Relaxed structures: F-43m ZnSe(110) on Pnma Sb2S3(100)

6 cells of ZnSe(110) on 3 of Sb2S3(100), with [1-1-4] along [010]; the film is strained by −0.6% and −3.8% in the plane and +2.1% along its normal. The learned potential PET-MAD placed the film on the substrate, for up to three pairs of terminations. DFT then relaxed up to 6 Å on each side of the interface, with the rest of the substrate held and the rest of the film rigid, and the same atoms of each slab alone.

The interface (72 S, 48 Sb, 60 Se and 60 Zn atoms), relaxed in r2SCAN+rVV10:
240
Lattice="-11.5166 0 0 -3.8389 -11.2201 0 0 0 56" pbc="T T F"
S -14.405 -9.139 6.533
S -10.566 -9.139 6.533
S -6.727 -9.139 6.533
Sb -12.484 -10.792 7.222
Sb -8.645 -10.792 7.222
Sb -4.806 -10.792 7.222
S -12.484 -6.275 7.273
S -8.645 -6.275 7.273
S -4.806 -6.275 7.273
S -10.561 -1.448 8.349
S -6.722 -1.448 8.349
S -2.883 -1.448 8.349
Sb -10.565 -7.391 8.461
Sb -6.726 -7.391 8.461
Sb -2.887 -7.391 8.461
Sb -12.48 -3.622 9.21
Sb -8.642 -3.622 9.21
Sb -4.803 -3.622 9.21
S -12.481 -9.914 9.493
S -8.642 -9.914 9.493
S -4.803 -9.914 9.493
S -10.562 -4.971 10.244
S -6.724 -4.971 10.244
S -2.885 -4.971 10.244
Sb -10.568 -0.419 10.585
Sb -6.729 -0.419 10.585
Sb -2.89 -0.419 10.585
S -8.643 -2.197 11.261
S -4.805 -2.197 11.261
S -0.966 -2.197 11.261
S -10.557 -7.751 12.263
S -6.718 -7.751 12.263
S -2.879 -7.751 12.263
Sb -12.476 -5.997 12.915
Sb -8.637 -5.997 12.915
Sb -4.799 -5.997 12.915
S -12.476 -10.539 13.187
S -8.637 -10.539 13.187
S -4.799 -10.539 13.187
S -10.557 -4.241 14.036
S -6.718 -4.241 14.036
S -2.879 -4.241 14.036
Sb -14.396 -9.272 14.28
Sb -10.557 -9.272 14.28
Sb -6.718 -9.272 14.28
Sb -8.637 -1.948 14.936
Sb -4.799 -1.948 14.936
Sb -0.96 -1.948 14.936
S -12.476 -6.979 15.181
S -8.637 -6.979 15.181
S -4.799 -6.979 15.181
S -10.557 -0.681 16.03
S -6.718 -0.681 16.03
S -2.879 -0.681 16.03
Sb -10.557 -5.224 16.301
Sb -6.718 -5.224 16.301
Sb -2.879 -5.224 16.301
S -12.476 -3.47 16.954
S -8.637 -3.47 16.954
S -4.799 -3.47 16.954
S -14.396 -9.08 17.985
S -10.557 -9.08 17.985
S -6.718 -9.08 17.985
Sb -12.476 -10.834 18.637
Sb -8.637 -10.834 18.637
Sb -4.799 -10.834 18.637
S -12.476 -6.291 18.909
S -8.637 -6.291 18.909
S -4.799 -6.291 18.909
S -10.557 -1.369 19.757
S -6.718 -1.369 19.757
S -2.879 -1.369 19.757
Sb -10.557 -7.558 20.002
Sb -6.718 -7.558 20.002
Sb -2.879 -7.558 20.002
Sb -12.476 -3.662 20.658
Sb -8.637 -3.662 20.658
Sb -4.799 -3.662 20.658
S -12.476 -9.851 20.903
S -8.637 -9.851 20.903
S -4.799 -9.851 20.903
S -10.557 -4.929 21.751
S -6.718 -4.929 21.751
S -2.879 -4.929 21.751
Sb -10.557 -0.387 22.023
Sb -6.718 -0.387 22.023
Sb -2.879 -0.387 22.023
S -8.637 -2.14 22.675
S -4.799 -2.14 22.675
S -0.96 -2.14 22.675
S -10.619 -7.822 23.669
S -6.703 -7.807 23.685
S -2.842 -7.798 23.714
Sb -12.465 -6.023 24.349
Sb -8.644 -6.009 24.349
Sb -4.807 -6.029 24.313
S -12.492 -10.603 24.697
S -4.788 -10.565 24.656
S -8.643 -10.531 24.669
S -6.764 -4.361 25.384
S -2.889 -4.281 25.42
S -10.501 -4.247 25.483
Sb -14.396 -9.3 25.736
Sb -10.543 -9.194 25.739
Sb -6.729 -9.246 25.735
Sb -0.965 -1.854 26.348
Sb -4.836 -1.785 26.37
Sb -8.599 -1.706 26.439
S -8.671 -7.114 26.548
S -12.454 -6.977 26.628
S -4.783 -7.021 26.585
S -2.896 -0.712 27.531
S -10.594 -0.673 27.565
S -6.667 -0.597 27.641
Sb -6.683 -5.253 27.675
Sb -2.895 -5.223 27.667
Sb -10.585 -5.105 27.787
S -4.878 -3.571 28.236
S -12.499 -3.47 28.355
S -8.509 -3.447 28.395
Se -6.323 -9.854 30.735
Se -11.512 -8.048 30.717
Se -5.009 -6.12 30.78
Se -9.007 -0.505 30.751
Zn -8.501 -2.837 30.927
Se -3.746 -2.3 30.915
Se -10.337 -4.381 31.01
Zn -11.079 -10.301 31.36
Zn -4.629 -8.371 31.439
Zn -9.817 -6.615 31.508
Zn -3.352 -4.546 31.481
Zn -2.004 -0.835 31.467
Se -6.977 -3.346 32.848
Zn -7.442 -9.489 32.87
Zn -12.594 -7.618 32.871
Zn -6.214 -5.645 32.87
Zn -9.968 -0.153 32.927
Se -9.454 -10.842 33.015
Se -8.118 -7.154 33.047
Zn -4.973 -1.976 32.953
Se -14.549 -9.028 33.06
Se -13.316 -5.297 33.103
Zn -11.378 -3.86 33.091
Se -11.963 -1.51 33.11
Se -6.282 -9.925 35.008
Se -11.396 -8.044 34.998
Se -5.04 -6.182 34.992
Zn -8.098 -2.912 34.991
Se -3.739 -2.449 35.029
Se -8.795 -0.581 35.035
Zn -10.693 -10.364 35.06
Zn -4.319 -8.507 35.067
Zn -9.416 -6.662 35.063
Zn -3.081 -4.785 35.103
Se -10.066 -4.326 35.074
Zn -1.775 -1.03 35.085
Se -9.455 -10.869 37.078
Zn -7.501 -9.457 37.078
Se -14.573 -8.999 37.078
Zn -12.619 -7.587 37.078
Se -8.175 -7.129 37.078
Zn -6.221 -5.717 37.078
Se -13.294 -5.259 37.078
Zn -11.34 -3.847 37.078
Se -6.896 -3.389 37.078
Zn -4.942 -1.977 37.078
Se -12.014 -1.519 37.078
Zn -10.06 -0.107 37.078
Zn -10.7 -10.392 39.115
Se -6.256 -9.934 39.115
Zn -4.302 -8.522 39.115
Se -11.374 -8.064 39.115
Zn -9.42 -6.652 39.115
Se -4.976 -6.194 39.115
Zn -3.022 -4.782 39.115
Se -10.095 -4.324 39.115
Zn -8.141 -2.912 39.115
Se -3.697 -2.454 39.115
Zn -1.743 -1.042 39.115
Se -8.815 -0.584 39.115
Se -9.455 -10.869 41.153
Zn -7.501 -9.457 41.152
Se -14.573 -8.999 41.153
Zn -12.619 -7.587 41.152
Se -8.175 -7.129 41.153
Zn -6.221 -5.717 41.152
Se -13.294 -5.259 41.153
Zn -11.34 -3.847 41.152
Se -6.896 -3.389 41.153
Zn -4.942 -1.977 41.152
Se -12.014 -1.519 41.153
Zn -10.06 -0.107 41.152
Zn -10.7 -10.392 43.19
Se -6.256 -9.934 43.19
Zn -4.302 -8.522 43.19
Se -11.374 -8.064 43.19
Zn -9.42 -6.652 43.19
Se -4.976 -6.194 43.19
Zn -3.022 -4.782 43.19
Se -10.095 -4.324 43.19
Zn -8.141 -2.912 43.19
Se -3.697 -2.454 43.19
Zn -1.743 -1.042 43.19
Se -8.815 -0.584 43.19
Se -9.475 -10.858 45.248
Zn -7.512 -9.448 45.195
Se -3.077 -8.988 45.248
Zn -12.631 -7.578 45.195
Se -8.195 -7.118 45.248
Zn -6.233 -5.708 45.195
Se -1.797 -5.248 45.248
Zn -11.351 -3.838 45.195
Se -6.915 -3.378 45.248
Zn -4.953 -1.968 45.195
Se -0.517 -1.508 45.248
Zn -10.071 -0.098 45.195
Se -6.252 -9.932 47.225
Se -11.371 -8.062 47.225
Se -4.973 -6.192 47.225
Se -10.091 -4.322 47.225
Se -3.693 -2.452 47.225
Se -8.812 -0.582 47.225
Zn -10.681 -10.397 47.351
Zn -4.283 -8.527 47.351
Zn -9.401 -6.657 47.351
Zn -3.003 -4.787 47.351
Zn -8.122 -2.917 47.351
Zn -1.724 -1.047 47.351
Zn -14.287 -11.173 48.833
Zn -7.889 -9.303 48.833
Zn -13.007 -7.433 48.833
Zn -6.609 -5.563 48.833
Zn -11.728 -3.693 48.833
Zn -5.33 -1.823 48.833
Se -9.59 -10.809 49.48
Se -3.192 -8.939 49.48
Se -8.31 -7.069 49.48
Se -1.912 -5.199 49.48
Se -7.031 -3.329 49.48
Se -0.633 -1.459 49.48

The strained slab of F-43m ZnSe(110) alone (60 Se and 60 Zn atoms), relaxed in r2SCAN+rVV10:
120
Lattice="-11.5166 0 0 -3.8389 -11.2201 0 0 0 32" pbc="T T F"
Se -6.395 -9.88 6.654
Se -11.513 -8.008 6.654
Se -5.116 -6.14 6.654
Se -10.233 -4.268 6.654
Se -3.837 -2.4 6.653
Se -8.955 -0.527 6.653
Zn -11.092 -10.242 7.302
Zn -4.695 -8.374 7.302
Zn -9.811 -6.502 7.302
Zn -3.415 -4.634 7.303
Zn -8.534 -2.761 7.301
Zn -2.134 -0.895 7.301
Zn -7.482 -9.471 8.787
Zn -12.603 -7.598 8.785
Zn -6.206 -5.729 8.784
Zn -11.323 -3.858 8.784
Zn -4.926 -1.988 8.785
Zn -10.044 -0.118 8.783
Se -9.455 -10.873 8.91
Se -14.573 -9.003 8.909
Se -8.174 -7.135 8.909
Se -13.294 -5.263 8.91
Se -6.895 -3.394 8.908
Se -12.013 -1.523 8.91
Zn -10.715 -10.389 10.939
Se -6.276 -9.929 10.886
Zn -4.315 -8.518 10.939
Se -11.396 -8.059 10.888
Zn -9.434 -6.649 10.938
Se -4.998 -6.189 10.887
Zn -3.036 -4.779 10.939
Se -10.116 -4.319 10.888
Zn -8.154 -2.909 10.937
Se -3.718 -2.449 10.888
Zn -1.756 -1.039 10.939
Se -8.838 -0.58 10.888
Se -9.455 -10.875 12.945
Zn -7.501 -9.463 12.945
Se -14.574 -9.005 12.945
Zn -12.62 -7.593 12.945
Se -8.175 -7.135 12.945
Zn -6.222 -5.723 12.945
Se -13.294 -5.265 12.945
Zn -11.34 -3.853 12.945
Se -6.896 -3.395 12.945
Zn -4.942 -1.983 12.945
Se -12.014 -1.525 12.945
Zn -10.061 -0.113 12.945
Zn -10.7 -10.398 14.982
Se -6.256 -9.94 14.982
Zn -4.302 -8.528 14.982
Se -11.375 -8.07 14.982
Zn -9.421 -6.658 14.982
Se -4.976 -6.2 14.982
Zn -3.023 -4.788 14.982
Se -10.095 -4.33 14.982
Zn -8.141 -2.918 14.982
Se -3.697 -2.46 14.982
Zn -1.743 -1.048 14.982
Se -8.815 -0.59 14.982
Se -9.455 -10.875 17.02
Zn -7.501 -9.463 17.02
Se -14.574 -9.005 17.02
Zn -12.62 -7.593 17.02
Se -8.175 -7.135 17.02
Zn -6.222 -5.723 17.02
Se -13.294 -5.265 17.02
Zn -11.34 -3.853 17.02
Se -6.896 -3.395 17.02
Zn -4.942 -1.983 17.02
Se -12.014 -1.525 17.02
Zn -10.061 -0.113 17.02
Zn -10.7 -10.398 19.057
Se -6.256 -9.94 19.057
Zn -4.302 -8.528 19.057
Se -11.375 -8.07 19.057
Zn -9.421 -6.658 19.057
Se -4.976 -6.2 19.057
Zn -3.023 -4.788 19.057
Se -10.095 -4.33 19.057
Zn -8.141 -2.918 19.057
Se -3.697 -2.46 19.057
Zn -1.743 -1.048 19.057
Se -8.815 -0.59 19.057
Se -9.475 -10.864 21.115
Zn -7.513 -9.454 21.062
Se -3.077 -8.994 21.115
Zn -12.631 -7.584 21.062
Se -8.195 -7.124 21.115
Zn -6.233 -5.714 21.062
Se -1.797 -5.254 21.115
Zn -11.351 -3.844 21.062
Se -6.916 -3.384 21.115
Zn -4.953 -1.974 21.062
Se -0.518 -1.514 21.115
Zn -10.072 -0.104 21.062
Se -6.253 -9.938 23.092
Se -11.371 -8.068 23.092
Se -4.973 -6.198 23.092
Se -10.092 -4.328 23.092
Se -3.693 -2.458 23.092
Se -8.812 -0.588 23.092
Zn -10.681 -10.403 23.218
Zn -4.283 -8.533 23.218
Zn -9.402 -6.663 23.218
Zn -3.004 -4.793 23.218
Zn -8.122 -2.923 23.218
Zn -1.724 -1.053 23.218
Zn -14.287 -11.179 24.7
Zn -7.889 -9.309 24.7
Zn -13.008 -7.439 24.7
Zn -6.61 -5.569 24.7
Zn -11.728 -3.699 24.7
Zn -5.33 -1.829 24.7
Se -9.59 -10.815 25.347
Se -3.192 -8.945 25.347
Se -8.311 -7.075 25.347
Se -1.913 -5.205 25.347
Se -7.031 -3.335 25.347
Se -0.633 -1.465 25.347
